Relaxed crystal structures

NaLiIBr (P3m1), relaxed in HSE06:
{"group": "P3m1", "cell": {"a": 4.689, "c": 7.22}, "sites": [["Na", "1a", 0, 0, 0], ["Li", "1b", "1/3", "2/3", 0.453], ["I", "1a", 0, 0, 0.5671], ["Br", "1b", "1/3", "2/3", 0.1065]]}

NaLi3I4 (Pm-3m), relaxed in HSE06:
{"group": "Pm-3m", "cell": {"a": 6.138}, "sites": [["Na", "1a", 0, 0, 0], ["Li", "3c", 0, 0.5, 0.5], ["I", "3d", 0.5, 0, 0], ["I", "1b", 0.5, 0.5, 0.5]]}

NaLi3Se2 (P-4m2), relaxed in HSE06:
{"group": "P-4m2", "cell": {"a": 4.395, "c": 6.223}, "sites": [["Na", "1a", 0, 0, 0], ["Li", "1b", 0.5, 0.5, 0], ["Li", "1c", 0.5, 0.5, 0.5], ["Li", "1d", 0, 0, 0.5], ["Se", "2g", 0, 0.5, 0.2694]]}

NaLiAl2O4 (R-3m), relaxed in HSE06:
{"group": "R-3m", "cell": {"a": 2.827, "c": 30.075}, "sites": [["Na", "3a", 0, 0, 0], ["Li", "3b", 0, 0, 0.5], ["Al", "6c", 0, 0, 0.245], ["O", "6c", 0, 0, 0.1219], ["O", "6c", 0, 0, 0.3883]]}

NaLiMgSe2 (P3m1), relaxed in HSE06:
{"group": "P3m1", "cell": {"a": 4.255, "c": 7.151}, "sites": [["Na", "1a", 0, 0, 0.02], ["Se", "1b", "1/3", "2/3", 0.2531], ["Se", "1c", "2/3", "1/3", 0.7297], ["Mg", "1b", "1/3", "2/3", 0.6072], ["Li", "1c", "2/3", "1/3", 0.3346]]}

NaLiSe (P63/mmc), relaxed in PBE:
{"group": "P6_3/mmc", "cell": {"a": 4.332, "c": 7.593}, "sites": [["Na", "2a", 0, 0, 0], ["Se", "2c", "1/3", "2/3", 0.25], ["Li", "2d", "1/3", "2/3", 0.75]]}

NaLiCaI4 (P2/m), relaxed in PBE:
{"group": "P2/m", "cell": {"a": 7.973, "b": 4.485, "c": 7.634, "beta": 109.64}, "sites": [["Ca", "1a", 0, 0, 0], ["Na", "1e", 0.5, 0.5, 0], ["Li", "1f", 0, 0.5, 0.5], ["I", "2n", 0.2359, 0.5, 0.2535], ["I", "2m", 0.233, 0, 0.741]]}

NaLiMgS2 (P3m1), relaxed in HSE06:
{"group": "P3m1", "cell": {"a": 4.056, "c": 6.852}, "sites": [["Na", "1a", 0, 0, 0.02], ["S", "1b", "1/3", "2/3", 0.2579], ["S", "1c", "2/3", "1/3", 0.7272], ["Mg", "1b", "1/3", "2/3", 0.6096], ["Li", "1c", "2/3", "1/3", 0.3306]]}

NaLiH2 (R-3m), relaxed in PBE:
{"group": "R-3m", "cell": {"a": 3.144, "c": 15.482}, "sites": [["Na", "3a", 0, 0, 0], ["Li", "3b", 0, 0, 0.5], ["H", "6c", 0, 0, 0.2396]]}

NaLi3I3Cl (Pm-3m), relaxed in HSE06:
{"group": "Pm-3m", "cell": {"a": 6.002}, "sites": [["Na", "1a", 0, 0, 0], ["Li", "3c", 0, 0.5, 0.5], ["I", "3d", 0.5, 0, 0], ["Cl", "1b", 0.5, 0.5, 0.5]]}
